Relaxed structures: amorphous SiO2/HfO2 with an oxide layer of 50% Ca and 50% Ge

Each slab has the added oxide between SiO2 below and HfO2 above. Learned potentials melted, quenched and relaxed it. DFT then relaxed only its middle, for up to 12 steps.

A slab (Ca4Ge4Hf24O108Si24), relaxed in r2SCAN:
164
Lattice="10.5 0 0 0 10.5 0 0 0 30" pbc="T T F"
O 4.485 0.013 5.305
O 4.401 7.62 5.367
O 4.502 2.638 5.851
O 2.312 8.982 5.945
Si 3.951 9.093 5.904
O 3.802 5.15 6.047
Si 5.057 1.201 6.302
O 6.688 1.162 6.467
Si 4.222 6.594 6.648
O 2.048 3.235 6.679
Si 3.596 3.694 6.695
O 0.42 6.954 7.082
Si 1.615 8.083 7.154
O 10.227 4.294 7.304
O 8.996 0.065 7.354
O 5.656 6.439 7.391
O 4.698 9.013 7.367
O 8.428 6.353 7.58
O 2.917 7.122 7.563
Si 7.608 0.792 7.783
O 4.47 0.941 7.819
Si 0.862 3.185 7.779
Si 9.959 5.845 7.821
O 0.477 1.61 7.962
O 0.916 9.347 7.955
Si 10.395 0.1 8.216
O 4.059 3.789 8.243
Si 6.963 6.134 8.283
Si 5.059 10.08 8.515
O 6.933 4.547 8.573
O 8.03 2.126 8.654
O 6.671 10.283 8.682
O 1.39 3.783 9.206
O 10.205 6.018 9.442
Si 7.283 3.269 9.526
O 6.929 7.182 9.5
O 10.152 0.227 9.803
Si 4.501 3.547 9.757
O 5.826 2.635 9.958
O 4.529 9.571 9.958
O 4.687 4.988 10.463
O 8.221 9.394 10.531
O 3.37 2.738 10.608
Si 1.893 3.477 10.683
O 8.057 3.669 10.847
Si 7.455 8.019 10.755
O 2.155 5.016 11.171
Ge 10.162 6.291 11.157
O 3.729 7.265 11.17
Si 9.397 10.33 11.163
Si 4.545 8.643 11.34
O 0.958 2.47 11.496
Si 3.619 5.69 11.488
O 8.631 7.215 11.553
O 6.138 8.293 11.678
O 0.895 7.317 11.812
O 8.602 0.909 12.047
O 0.033 9.713 12.127
O 9.837 4.925 12.158
Si 8.296 4.305 12.359
Ca 5.068 1.17 12.538
O 3.944 9.576 12.473
O 7.239 5.458 12.694
O 3.915 5.287 13.008
Si 0.522 8.428 12.98
Si 1.231 2.128 13.083
O 2.313 0.934 13.253
O 8.386 3.161 13.472
Si 8.506 1.484 13.604
O 2.009 3.462 13.589
O 10.354 1.831 13.804
Hf 8.011 7.087 13.777
O 6.841 1.363 13.901
O 4.607 2.892 13.928
O 9.846 7.872 13.897
Si 3.478 4.042 13.984
O 1.791 8.73 13.975
Ge 2.998 10.068 14.142
O 4.564 0.106 14.691
O 7.186 8.622 14.815
O 8.907 0.414 14.919
O 8.539 5.788 14.985
O 3.266 4.619 15.441
Hf 5.619 1.917 15.559
O 5.75 6.161 15.909
Ge 7.858 9.876 15.921
O 2.459 10.075 16.031
Ca 10.119 2.318 16.073
O 3.384 7.262 16.11
O 6.61 0.455 16.535
Ge 4.146 5.706 16.469
O 6.365 3.389 16.636
Hf 7.497 5.27 16.58
Ca 5.352 8.467 16.567
O 3.859 1.945 16.731
Hf 1.61 8.038 16.729
Si 3.243 0.506 17.196
O 1.053 3.646 17.211
O 8.757 3.773 17.158
O 7.718 8.844 17.405
O 10.395 8.866 17.41
O 9.627 1.004 17.641
O 8.971 6.304 17.572
O 1.221 6.354 17.717
O 4.026 4.701 17.909
O 4.385 10.152 17.961
O 2.049 1.105 18.136
Hf 10.182 4.68 18.292
Hf 2.613 3.201 18.378
O 6.697 5.44 18.461
O 2.307 8.621 18.46
O 4.797 7.491 18.596
Hf 0.273 0.036 18.768
Hf 7.019 3.4 18.833
Hf 9.098 7.939 18.767
Ca 6.834 10.422 19.023
O 6.018 1.86 19.431
O 8.877 3.449 19.662
Hf 5.073 5.87 19.729
O 10.168 6.202 19.742
Hf 1.609 7.022 19.653
O 8.89 10.02 19.683
O 0.989 3.837 19.759
Hf 4.054 9.152 19.813
O 3.034 5.631 19.977
O 0.281 8.613 20.05
O 3.327 2.924 20.255
O 5.866 4.115 20.324
O 0.523 1.098 20.458
O 5.85 8.955 20.602
O 3.193 0.193 20.683
O 8.342 7.692 20.714
O 2.859 8.002 21.026
Hf 10.031 2.725 21.198
Hf 5.04 2.48 21.404
Hf 2.316 4.375 21.471
O 5.503 6.525 21.616
Hf 9.553 9.691 21.632
Hf 9.618 6.299 21.731
O 5.72 0.666 21.778
O 1.175 6.037 21.922
Hf 2.079 0.945 22.157
O 9.269 4.37 22.204
Hf 6.941 7.989 22.239
O 9.227 1.202 22.3
O 1.327 2.874 22.33
O 3.961 4.497 22.432
O 6.748 3.077 22.495
O 0.793 10 22.461
O 10.207 7.911 22.709
Hf 1.798 8.069 22.713
O 8.005 6.41 22.945
O 7.883 9.668 22.856
O 3.795 1.688 22.981
Hf 7.517 1.326 23.416
O 2.915 9.802 23.413
Hf 4.835 10.253 23.395
Hf 4.602 6.211 23.455
Hf 7.641 4.453 23.63
O 5.4 8.281 23.565
O 2.848 6.942 23.957
O 5.987 5.212 24.429
O 8.239 2.798 24.534
O 6.075 0.634 24.585

A slab (Ca4Ge4Hf24O108Si24), relaxed in r2SCAN:
164
Lattice="10.5 0 0 0 10.5 0 0 0 29" pbc="T T F"
O 0.985 2.749 5.298
O 1.237 5.369 5.424
O 4.037 5.784 5.496
O 2.299 7.861 5.65
O 2.121 0.061 5.672
O 10.129 0.573 5.673
O 9.185 4.072 5.88
Si 1.067 1.28 6.007
Si 0.334 4.105 5.995
O 6.572 4.59 5.984
Si 2.515 6.272 5.973
O 6.233 7.219 6.044
O 8.583 8.67 5.977
O 7.373 2.01 6.06
Si 5.492 5.781 6.31
Si 7.741 3.559 6.511
Si 1.964 9.177 6.547
O 6.373 9.893 6.517
Si 9.562 9.841 6.585
Si 7.108 8.425 6.676
Si 7.122 0.737 7.075
O 0.416 9.106 7.097
O 8.574 0.166 7.602
O 1.441 1.63 7.576
O 0.587 4.054 7.596
O 2.531 6.176 7.59
O 5.068 5.57 7.87
O 2.905 9.26 7.873
O 3.155 3.699 8.14
O 7.752 3.458 8.167
O 7.347 8.009 8.236
O 6.284 1.317 8.331
Si 1.657 3.068 8.312
Si 3.575 5.255 8.424
Si 6.93 2.532 9.246
Si 2.34 9.1 9.416
O 9.456 7.674 9.562
Si 7.919 8.162 9.712
O 1.527 7.744 9.842
O 1.495 2.957 9.895
O 3.584 5.755 9.956
O 5.829 3.276 10.093
O 1.409 10.333 10.059
O 8.002 1.793 10.267
O 7.828 9.634 10.316
Si 0.156 7.182 10.507
O 7.01 7.18 10.635
O 3.53 9.42 10.552
O 0.125 5.549 10.832
Si 7.808 0.485 11.21
Si 2.485 10.478 11.295
Si 2.111 2.914 11.369
O 3.017 1.507 11.496
Si 3.883 5.472 11.499
O 3.362 3.936 11.755
O 5.469 5.48 11.949
O 6.415 0.586 12.03
Ca 5.29 2.51 11.963
Si 6.884 6.331 11.981
O 10.142 7.469 12.08
O 9.082 0.373 12.24
O 8.235 5.445 12.203
Si 9.844 5.829 12.286
O 0.907 3.056 12.358
O 3.008 6.489 12.398
O 2.068 9.942 12.741
O 6.829 7.386 13.234
Ca 5.736 9.513 13.57
O 10.41 5.241 13.675
Si 9.316 0.441 13.836
Si 3.022 7.044 13.944
O 4.233 7.993 14.24
Si 1.532 9.514 14.219
Hf 0.553 3.322 14.316
O 1.616 7.859 14.326
O 10.452 9.866 14.324
O 9.762 1.89 14.352
O 7.874 0.07 14.524
O 2.32 2.482 14.558
O 2.953 5.686 14.891
O 5.26 0.863 15.01
Ge 6.736 7.07 15
O 5.832 5.574 15.162
O 2.459 10.221 15.342
Ge 6.889 0.948 15.72
Hf 3.43 1.491 15.732
O 6.358 8.628 15.695
Ca 0.043 6.337 15.793
O 8.293 7.017 15.778
O 7.395 2.59 15.906
Ge 4.297 5.19 15.93
O 4.304 3.463 16.213
O 0.375 4.058 16.222
O 7.198 0.034 17.204
Hf 7.754 8.516 17.387
O 4.157 5.949 17.499
O 1.667 7.065 17.542
O 2.806 1.599 17.607
Ca 3.858 8.309 17.568
O 9.418 1.908 17.81
O 9.536 7.221 17.845
O 5.735 1.891 17.924
Hf 7.566 2.977 17.85
O 9.861 9.589 18.004
Hf 0.41 3.364 18.122
O 2.364 4.048 18.136
O 6.142 7.687 18.066
O 8.996 4.386 18.25
Ge 0.562 8.266 18.326
Hf 4.287 3.338 18.387
O 6.21 4.404 18.358
O 1.852 9.427 18.654
O 4.362 10.022 18.952
Hf 6.049 0.43 19.312
Hf 2.621 0.576 19.34
Hf 9.307 0.568 19.285
Hf 2.436 5.768 19.279
Hf 5.682 6.137 19.306
Hf 9.401 5.952 19.407
O 7.68 9.731 19.44
O 0.583 4.76 19.6
O 0.704 1.669 19.667
O 7.668 1.901 19.734
O 4.124 4.72 19.83
O 3.964 7.235 19.779
O 4.125 1.943 19.897
O 7.615 6.711 19.883
O 0.575 7.307 19.87
O 2.371 0.716 21.473
O 5.88 0.72 21.471
O 9.381 0.719 21.466
O 2.369 5.968 21.474
O 5.878 5.973 21.471
O 9.376 5.972 21.477
O 2.374 3.24 21.673
O 5.877 3.244 21.663
O 9.375 3.246 21.664
O 2.384 8.493 21.669
O 5.883 8.496 21.661
O 9.386 8.494 21.669
Hf 0.623 2.126 21.956
Hf 4.126 2.128 21.958
Hf 7.628 2.128 21.952
Hf 0.633 7.377 21.963
Hf 4.133 7.379 21.956
Hf 7.633 7.379 21.957
Hf 2.375 4.711 23.058
Hf 5.878 4.713 23.052
Hf 9.375 4.712 23.058
Hf 2.384 9.962 23.058
Hf 5.886 9.961 23.053
Hf 9.386 9.964 23.054
O 0.627 0.751 23.427
O 4.129 0.753 23.426
O 7.637 0.753 23.421
O 0.627 6.001 23.435
O 4.125 6.003 23.424
O 7.624 6.005 23.43
O 0.621 3.56 23.485
O 4.129 3.564 23.483
O 7.625 3.562 23.48
O 0.637 8.809 23.49
O 4.139 8.812 23.485
O 7.632 8.812 23.482

A slab (Ca4Ge4Hf24O108Si24), relaxed in r2SCAN:
164
Lattice="10.5 0 0 0 10.5 0 0 0 29" pbc="T T F"
O 5.09 1.649 5.311
O 2.459 2.173 5.326
O 3.092 10.142 5.293
O 7.808 2.2 5.575
O 2.63 7.328 5.6
Si 3.602 1.123 5.796
O 6.095 4.151 5.837
O 10.441 2.784 5.89
Si 6.279 2.517 6.027
O 2.141 4.635 5.984
O 0.182 6.115 6.046
O 9.418 0.23 6.054
Si 3.26 8.761 6.143
Si 1.507 3.139 6.223
Si 9.194 1.832 6.352
Si 1.749 6.162 6.376
O 4.846 8.746 6.367
O 8.343 5.433 6.483
O 9.32 8.074 6.61
Si 6.777 5.261 6.827
O 6.265 6.781 6.783
O 7.219 9.412 6.905
Si 9.443 6.507 6.982
Si 8.832 9.543 7.006
Si 6.088 8.315 7.273
O 3.617 1.126 7.427
O 6.202 2.205 7.626
O 2.619 8.9 7.621
O 1.699 2.822 7.818
O 8.988 1.961 7.977
O 1.749 6.509 7.983
O 6.53 4.688 8.327
Si 3.077 2.262 8.454
O 9.324 9.931 8.505
O 4.138 3.494 8.554
O 9.465 6.393 8.613
Si 5.746 3.326 8.704
Si 2.61 7.685 8.696
O 5.972 8.357 8.906
O 3.969 6.852 9.009
Si 9.087 0.832 9.238
Ca 10.348 3.519 9.504
O 10.476 1.192 10.028
O 2.794 1.855 9.983
Si 5.013 7.64 9.981
O 1.831 8.226 9.95
O 6.038 3.005 10.236
O 7.917 0.712 10.268
Si 9.673 6.412 10.253
O 8.629 3.386 10.71
O 0.312 5.336 10.654
O 8.18 6.06 10.695
O 4.254 8.782 10.828
O 5.6 6.456 10.871
O 10.04 7.826 10.946
Si 7.203 3.263 11.369
Si 1.052 8.284 11.362
O 6.172 10.323 11.459
Si 0.216 0.765 11.633
Si 2.917 1.957 11.647
Si 6.952 6.136 11.702
O 0.953 9.843 11.786
Si 7.58 0.558 11.939
Si 4.757 9.85 11.975
O 3.717 0.618 12.103
O 1.31 1.881 12.105
O 3.395 3.361 12.269
O 6.705 4.601 12.276
O 9.288 0.789 12.351
O 7.042 2.05 12.432
Ca 1.71 5.077 12.452
O 1.774 7.38 12.474
O 7.161 7.312 12.725
O 4.856 9.012 13.347
O 7.533 10.059 13.396
Ca 4.848 4.208 14.003
Ca 3.121 7.91 14.254
Hf 6.64 8.137 14.421
O 2.649 5.347 14.563
O 5.445 6.364 14.713
Ge 8.458 0.157 14.765
O 10.089 10.073 14.904
O 8.274 7.05 15.123
O 8.139 1.816 15.233
O 2.568 9.947 15.556
O 0.458 6.667 15.691
O 0.531 2.192 15.762
O 4.996 8.515 15.809
O 7.571 9.527 15.842
O 4.876 1.064 15.947
Ge 1.875 5.692 16.09
Hf 0.839 0.35 16.194
Si 9.35 6.495 16.154
O 9.249 4.859 16.339
Ge 4.203 9.988 16.28
Hf 9.299 2.869 16.483
O 5.232 4.2 16.491
Hf 5.17 6.207 16.662
O 3.155 6.75 16.85
Hf 5.741 2.229 17.335
O 1.707 4.459 17.288
O 9.434 0.607 17.432
O 6.64 7.297 17.549
O 9.164 7.36 17.574
O 7.552 3.263 17.749
Hf 7.888 9.575 17.856
O 6.729 0.567 17.984
O 3.884 9.625 17.991
O 1.39 0.469 18.18
O 1.111 7.664 18.312
O 10.167 2.971 18.43
O 4.393 1.952 18.69
Hf 2.957 7.55 18.922
O 4.753 6.599 18.985
Hf 3.1 0.568 19.248
Hf 1.263 4.137 19.172
Hf 8.503 3.97 19.33
Ge 6.38 7.162 19.342
Hf 10.162 0.93 19.371
O 10.06 5.343 19.425
Hf 10.069 7.45 19.355
O 9.554 9.482 19.383
O 7.133 8.726 19.665
O 1.867 2.235 19.844
O 7.385 5.738 19.799
O 2.261 5.771 19.803
O 8.522 2.099 20.006
O 2.513 9.209 19.951
O 0.726 0.442 21.444
O 0.721 3.937 21.444
O 0.723 7.439 21.446
O 5.975 0.437 21.456
O 5.971 3.932 21.458
O 5.972 7.428 21.457
O 3.255 0.436 21.64
O 8.503 0.435 21.649
O 3.251 3.941 21.642
O 3.252 7.439 21.642
O 8.498 3.932 21.657
O 8.501 7.434 21.652
Hf 2.137 2.188 21.923
Hf 7.386 2.182 21.944
Hf 2.136 5.689 21.926
Hf 7.386 5.683 21.944
Hf 2.138 9.189 21.926
Hf 7.39 9.184 21.94
Hf 4.721 0.435 23.037
Hf 9.979 0.435 23.035
Hf 4.72 3.936 23.038
Hf 9.978 3.933 23.036
Hf 4.72 7.435 23.038
Hf 9.976 7.435 23.036
O 0.774 2.188 23.401
O 6.016 2.182 23.416
O 0.772 5.686 23.402
O 6.017 5.681 23.417
O 0.772 9.19 23.401
O 6.016 9.184 23.407
O 3.574 2.187 23.453
O 8.831 2.182 23.469
O 3.574 5.689 23.457
O 8.832 5.686 23.466
O 3.573 9.187 23.46
O 8.83 9.186 23.466

A slab (Ca4Ge4Hf24O108Si24), relaxed in r2SCAN:
164
Lattice="10.5 0 0 0 10.5 0 0 0 29" pbc="T T F"
O 4.387 8.602 5.336
O 2.157 7.042 5.476
O 7.006 9.18 5.501
O 1.742 9.541 5.554
O 4.971 0.527 5.746
O 9.665 8.575 5.763
Si 2.89 8.423 5.912
Si 5.517 9.542 6.053
O 5.868 2.868 6.191
O 2.182 4.626 6.216
O 10.315 5.756 6.156
O 10.125 0.453 6.284
O 7.888 6.806 6.26
Si 8.16 8.385 6.335
O 8.047 4.34 6.36
Si 0.329 9.527 6.374
O 3.144 2.26 6.499
Si 1.388 6 6.453
Si 4.702 1.822 6.657
O 0.4 2.81 6.674
Si 8.85 5.644 6.824
Si 1.938 3.24 6.979
Si 7.188 3.207 7.082
O 8.286 2.009 7.238
Si 9.874 1.693 7.255
O 3.113 8.473 7.529
O 5.635 9.435 7.666
O 8.072 8.752 7.929
O 0.643 9.047 7.911
O 1.496 6.551 7.985
O 4.987 1.571 8.25
O 8.966 5.626 8.448
Si 1.843 8.073 8.453
O 1.97 3.516 8.563
O 6.578 3.609 8.552
O 10.328 1.296 8.74
Si 6.776 9.222 8.793
Si 5.229 2.819 9.483
O 6.667 7.824 9.616
Si 9.165 5.002 9.908
O 2.171 8.643 9.89
O 7.101 10.317 9.932
O 9.222 3.382 9.986
O 3.704 2.254 10.12
Si 2.312 2.991 10.085
Si 10.069 1.97 10.19
O 4.788 4.39 10.178
O 1.101 2.097 10.68
O -0.001 5.484 10.697
O 7.857 5.514 10.737
O 6.089 2.021 10.752
Si 6.972 6.886 10.871
O 3.065 6.577 10.999
Si 6.245 0.452 11.175
O 9.211 1.144 11.225
O 2.231 4.21 11.207
Si 4.27 5.471 11.276
O 5.524 6.52 11.344
Si 2.244 7.931 11.319
Ca 9.43 9.447 11.349
O 5.097 9.845 11.527
O 0.7 7.955 11.798
Si 0.883 4.828 11.921
O 7.806 7.795 11.987
Ca 7.873 2.888 12.355
O 2.894 8.897 12.468
O 7.049 0.557 12.621
O 10.364 3.741 12.643
O 4.284 5.15 12.899
Si 4.424 9.207 12.902
O 1.32 5.838 13.07
O 4.889 7.802 13.535
O 9.892 9.301 13.529
Ge 7.796 7.314 13.75
O 6.704 5.954 13.778
Hf 0.604 7.508 13.833
Si 5.078 6.199 13.874
O 4.661 10.389 14.026
O 9.874 1.647 14.072
Ge 6.15 0.8 14.179
Si 10.178 3.279 14.23
O 9.356 6.744 14.237
O 6.371 2.525 14.286
Ge 10.305 0.064 14.62
O 8.661 3.742 14.592
O 7.262 8.725 14.598
O 1.495 10.34 14.9
O 0.936 3.732 15.08
O 4.65 5.935 15.393
O 1.819 7.456 15.408
O 6.949 0.601 15.753
Hf 7.63 2.722 16.061
O 9.593 10.173 16.224
Hf 7.786 9.276 16.451
O 9.618 2.714 16.836
O 2.318 1.821 16.89
Hf 1.8 10.427 16.864
Hf 1.494 3.649 17.001
O 6.481 4.012 17.05
Ge 1.85 7.149 17.114
O 7.528 7.384 17.052
Hf 4.766 5.438 17.276
O 3.445 4.071 17.546
O 1.077 5.651 17.555
O 0.841 8.525 17.641
O 3.473 9.846 17.586
O 3.491 7.091 17.848
O 7.549 1.898 18.123
O 7.126 9.536 18.323
O 0.83 0.473 18.595
Hf 9.797 1.906 18.646
Ca 3.889 1.97 18.643
O 0.873 3.213 18.881
O 5.869 5.648 18.938
Hf 7.287 7.264 18.991
Hf 7.106 3.973 19.138
O 8.37 5.553 19.107
Hf 3.877 8.946 19.325
O 4.983 0.167 19.534
Hf 0.08 9.301 19.459
Hf 6.94 0.574 19.61
Ca 10.474 5.307 19.574
O 9.046 0.263 19.677
O 9.072 7.997 19.842
O 5.7 2.682 19.879
O 5.499 7.99 19.884
O 1.94 8.425 19.945
O 8.853 3.085 19.954
O 0.182 4.21 21.529
O 3.683 4.21 21.53
O 7.185 4.207 21.529
O 0.191 9.461 21.525
O 3.69 9.456 21.525
O 7.184 9.459 21.528
O 0.183 1.684 21.723
O 3.686 1.682 21.716
O 7.181 1.681 21.721
O 0.18 6.933 21.724
O 3.684 6.931 21.726
O 7.188 6.929 21.718
Hf 1.934 2.799 22.009
Hf 5.433 2.801 22.011
Hf 8.932 2.799 22.011
Hf 1.933 8.047 22.008
Hf 5.437 8.047 22.01
Hf 8.933 8.049 22.009
Hf 0.185 0.212 23.109
Hf 3.686 0.211 23.107
Hf 7.183 0.214 23.111
Hf 0.179 5.462 23.114
Hf 3.681 5.461 23.116
Hf 7.184 5.463 23.113
O 1.938 1.357 23.532
O 5.431 1.362 23.539
O 8.932 1.362 23.538
O 1.931 4.165 23.485
O 5.431 4.169 23.486
O 8.931 4.169 23.484
O 1.927 6.608 23.538
O 5.436 6.61 23.537
O 8.93 6.613 23.544
O 1.938 9.416 23.48
O 5.437 9.418 23.482
O 8.938 9.422 23.477

A slab (Ca4Ge4Hf24O108Si24), relaxed in r2SCAN:
164
Lattice="10.5 0 0 0 10.5 0 0 0 29" pbc="T T F"
O 1.002 2.716 5.34
O 2.104 0.169 5.403
O 2.278 7.878 5.362
O 9.487 4.816 5.458
O 1.642 5.239 5.469
O 3.65 2.209 5.606
O 10.461 9.365 5.665
Si 0.465 4.179 5.883
Si 1.547 9.244 5.944
Si 2.14 1.703 5.955
O 4.192 6.049 6.048
O 9.032 7.354 6.048
O 7.857 9.764 6.011
O 6.905 5.936 6.106
Si 2.596 6.413 6.067
O 5.622 3.816 6.205
Si 8.516 5.862 6.319
O 6.033 1.217 6.377
Si 9.152 8.893 6.477
Si 4.952 2.414 6.553
Si 5.515 5.344 6.72
Si 6.982 0.121 7.079
O 0.287 3.91 7.473
O 1.738 9.137 7.548
O 2.01 1.713 7.591
O 2.138 6.531 7.622
O 8.753 5.523 7.883
O 6.092 9.52 7.909
O 8.085 0.843 8.063
O 4.447 2.524 8.104
O 9.304 9.105 8.112
O 5.449 5.414 8.356
Si 2.284 7.912 8.444
O 3.814 0.083 8.471
Si 3.244 1.565 8.633
Si 9.769 4.477 8.573
O 3.886 8.082 8.693
Si 4.805 9.402 8.88
Si 8.993 10.389 9.028
O 9.042 3.306 9.444
O 10.463 5.478 9.623
O 10.296 0.482 9.821
O 1.545 7.654 9.833
Si 5.781 5.557 9.997
O 2.791 1.758 10.142
O 8.03 9.922 10.232
O 6.992 4.549 10.332
O 5.202 9.711 10.379
Si 0.97 6.3 10.54
O 6.148 7.086 10.641
Si 8.05 3.391 10.774
O 4.579 5.009 10.938
O 2.064 5.186 10.889
O 7.3 1.896 11.021
Si 0.06 0.306 11.436
Si 7.7 0.376 11.505
Ge 5.726 8.572 11.559
Si 2.664 1.682 11.746
Si 3.279 4.685 11.83
O 0.559 9.348 11.807
O 0.271 6.87 11.884
O 1.052 1.476 12.037
O 8.827 3.837 12.099
O 9.163 0.662 12.243
O 3.189 3.116 12.245
O 6.799 9.794 12.368
O 3.438 0.455 12.473
O 4.297 8.383 12.553
Si 0.602 8.184 13.07
O 3.112 5.459 13.248
Ca 9.307 5.71 13.285
Si 3.502 9.58 13.364
O 9.512 8.312 13.601
O 1.971 9.092 13.74
Ca 9.739 2.596 13.801
O 0.625 4.403 13.912
Si 1.801 5.462 14.237
O 1.042 6.918 14.207
O 7.234 2.841 14.596
O 8.061 0.118 14.764
O 6.813 8.136 14.769
Ge 8.386 8.901 14.789
O 4.248 9.779 14.782
O 8.318 5.305 15.327
O 5.387 5.114 15.464
Ge 6.94 4.287 15.567
O 2.505 5.23 15.705
O 4.043 2.571 15.829
Hf 7.678 1.516 16.095
O 9.478 2.349 16.061
Ge 3.943 4.295 16.092
Hf 5.619 8.955 16.159
Ca 2.333 9.349 16.213
O 9.107 8.537 16.312
O 4.082 7.995 16.884
Ca 9.918 5.869 17.005
O 6.106 0.325 17.118
O 6.668 3.243 17.101
O 1.032 8.008 17.337
O 3.448 0.309 17.614
O 0.751 0.367 17.614
Hf 4.496 1.958 17.737
O 0.907 3.833 17.704
O 6.448 7.873 17.726
O 8.58 0.614 17.814
O 3.988 4.088 17.862
Hf 10.2 2.227 17.987
Hf 9.843 9.306 18.004
O 8.061 5.451 18.289
O 9.641 7.339 18.719
Hf 4.512 7.566 18.822
O 3.051 6.151 18.978
O 8.677 2.904 19.07
Hf 7.081 3.953 19.087
Hf 6.992 0.167 19.169
Hf 2.129 0.351 19.204
Hf 2.222 4.16 19.157
Hf 7.662 7.236 19.213
Hf 1.387 7.405 19.203
O 3.158 2.211 19.263
O 3.025 8.819 19.295
O 5.949 2.047 19.425
O 8.318 9.225 19.433
O 0.71 1.979 19.713
O 0.729 5.536 19.733
O 5.912 5.901 19.662
O 5.69 9.21 19.697
O 0.599 9.324 19.718
O 1.853 0.427 21.321
O 7.1 0.423 21.309
O 1.856 3.925 21.327
O 7.103 3.93 21.311
O 1.853 7.42 21.32
O 7.101 7.422 21.315
O 4.573 0.416 21.509
O 9.829 0.426 21.51
O 4.579 3.919 21.518
O 9.83 3.922 21.515
O 4.577 7.416 21.515
O 9.828 7.424 21.509
Hf 0.446 2.174 21.809
Hf 5.689 2.168 21.793
Hf 0.447 5.673 21.806
Hf 5.695 5.669 21.803
Hf 0.444 9.173 21.8
Hf 5.691 9.168 21.798
Hf 3.109 0.415 22.905
Hf 8.356 0.422 22.894
Hf 3.112 3.916 22.911
Hf 8.357 3.922 22.898
Hf 3.109 7.414 22.906
Hf 8.359 7.423 22.897
O 1.817 2.167 23.284
O 4.261 2.162 23.328
O 7.064 2.175 23.26
O 9.504 2.171 23.33
O 1.817 5.675 23.283
O 4.261 5.664 23.333
O 7.066 5.674 23.276
O 9.506 5.675 23.324
O 1.817 9.172 23.272
O 4.26 9.165 23.331
O 7.065 9.178 23.267
O 9.506 9.173 23.323

A slab (Ca4Ge4Hf24O108Si24), relaxed in r2SCAN:
164
Lattice="10.5 0 0 0 10.5 0 0 0 29" pbc="T T F"
O 3.56 4.599 5.345
O 1.228 3.155 5.548
O 6.222 5.467 5.599
O 5.62 2.829 5.671
O 1.014 5.761 5.697
O 0.452 0.403 5.942
Si 5.069 4.354 5.991
Si 2.032 4.522 5.996
O 8.871 6.285 6.012
O 6.392 0.08 6.056
O 6.923 8.059 6.12
O 0.21 8.219 6.202
Si 7.275 6.494 6.354
Si 0.953 1.858 6.508
Si 10.4 6.647 6.499
Si 6.131 1.59 6.623
Si 7.186 9.444 6.935
Si 10.399 9.663 6.875
O 8.786 9.761 7.045
O 2.431 1.623 7.118
O 7.603 1.926 7.182
O 10.278 2.245 7.563
O 4.848 4.446 7.598
O 2.263 4.556 7.608
O 5.017 1.381 7.776
O 8.531 4.134 7.938
O 7.056 6.276 7.945
Si 8.781 2.547 8.07
O 0.083 6.417 8.109
Si 3.51 1.493 8.31
O 0.661 9.747 8.32
O 6.623 9.384 8.47
Si 3.548 4.322 8.567
Si 7.683 5.137 8.876
O 3.064 0.186 9.119
O 3.448 2.837 9.215
O 2.153 8.05 9.227
Si 0.931 6.979 9.394
Si 1.838 9.651 9.439
O 8.832 2.042 9.568
O 6.684 4.26 9.811
O 3.918 4.94 10.017
O 8.586 5.863 9.97
O 1.557 5.697 10.123
Si 6.576 9.482 10.109
O 10.359 7.573 10.482
O 7.921 10.289 10.546
O 5.325 10.308 10.709
O 6.6 8.02 10.829
Si 8.284 1.312 10.88
O 1.368 9.914 10.956
Ge 3.755 3.581 11.231
Si 9.376 6.491 11.184
O 6.999 2.186 11.328
O 3.884 1.868 11.431
Si 6.732 3.781 11.362
Si 1.452 5.297 11.682
O 2.139 3.846 11.83
O 10.315 5.31 11.863
Si 4.623 0.554 11.992
O 9.424 1.386 11.987
O 5.255 4.047 12.067
O 7.642 4.528 12.437
O 8.493 7.094 12.382
Si 6.938 7.698 12.408
Si 1.829 9.936 12.531
O 3.432 10.101 12.551
O 2.063 6.23 12.806
O 5.585 0.837 13.234
O 5.979 6.672 13.175
O 7.042 9.049 13.243
O 0.992 0.61 13.276
O 1.543 8.64 13.39
Si 10.046 1.272 13.476
Ca 9.426 4.96 13.902
Hf 6.113 4.723 14.054
Si 1.641 7.184 14.116
O 10.058 2.701 14.191
Hf 6.983 0.132 14.446
O 8.965 0.469 14.437
O 0.119 6.872 14.571
O 4.637 3.573 14.717
O 7.466 3.461 14.802
O 2.853 7.015 15.174
Ca 5.048 7.751 15.521
O 6.431 5.799 15.693
Ca 9.012 8.048 15.8
Hf 8.828 2.748 15.91
O 6.878 9.285 15.877
O 6.169 1.326 16.04
O 9.838 4.44 15.969
Ge 4.747 2.455 16.071
O 3.302 1.512 16.269
Ca 2.913 5.357 17.016
O 0.977 0.029 17.337
O 4.961 3.725 17.35
O 8.612 1.383 17.444
O 4.706 9.412 17.393
O 0.976 6.574 17.511
O 8.384 6.592 17.51
O 1.313 3.887 17.64
O 8.089 3.915 17.61
O 4.859 6.591 17.554
Hf 6.522 5.276 17.739
O 8.613 9.4 17.738
Hf 3.076 0.156 17.786
Hf 10.116 5.061 17.848
Hf 6.543 10.419 17.799
Ge 10.053 10.329 18.319
O 4.856 1.249 18.42
O 2.831 8.864 18.889
Hf 4.641 7.838 19.058
O 6.509 8.813 19.077
Hf 8.254 2.527 19.178
Hf 1.348 7.543 19.184
Hf 8.334 7.772 19.169
Hf 1.434 2.744 19.252
Ge 4.819 2.808 19.285
O 6.39 3.6 19.446
O 10.01 3.637 19.38
O 10.279 8.89 19.39
O 2.557 1.033 19.482
O 3.27 3.584 19.467
O 6.674 6.318 19.513
O 7.027 0.912 19.554
O 10.072 1.111 19.558
O 9.994 6.349 19.634
O 3.061 6.436 19.604
O 1.325 7.488 21.247
O 4.819 7.492 21.247
O 1.309 2.239 21.253
O 4.812 2.243 21.251
O 8.303 2.245 21.255
O 8.311 7.493 21.253
O 1.317 4.961 21.446
O 4.818 4.963 21.449
O 1.314 10.213 21.442
O 4.818 10.216 21.442
O 8.316 10.215 21.445
O 8.317 4.967 21.456
Hf 3.066 0.83 21.731
Hf 6.566 0.835 21.734
Hf 10.065 0.829 21.736
Hf 3.069 6.079 21.733
Hf 6.566 6.082 21.739
Hf 10.07 6.076 21.736
Hf 1.315 3.493 22.839
Hf 4.814 3.493 22.839
Hf 8.313 3.494 22.843
Hf 1.32 8.741 22.831
Hf 4.819 8.744 22.831
Hf 8.317 8.746 22.836
O 3.064 2.199 23.206
O 6.559 2.201 23.211
O 10.059 2.197 23.209
O 3.073 7.45 23.204
O 10.074 7.447 23.203
O 6.563 7.452 23.211
O 3.063 4.642 23.264
O 6.564 4.644 23.268
O 10.069 4.639 23.268
O 3.067 9.892 23.256
O 6.569 9.895 23.259
O 10.067 9.888 23.262
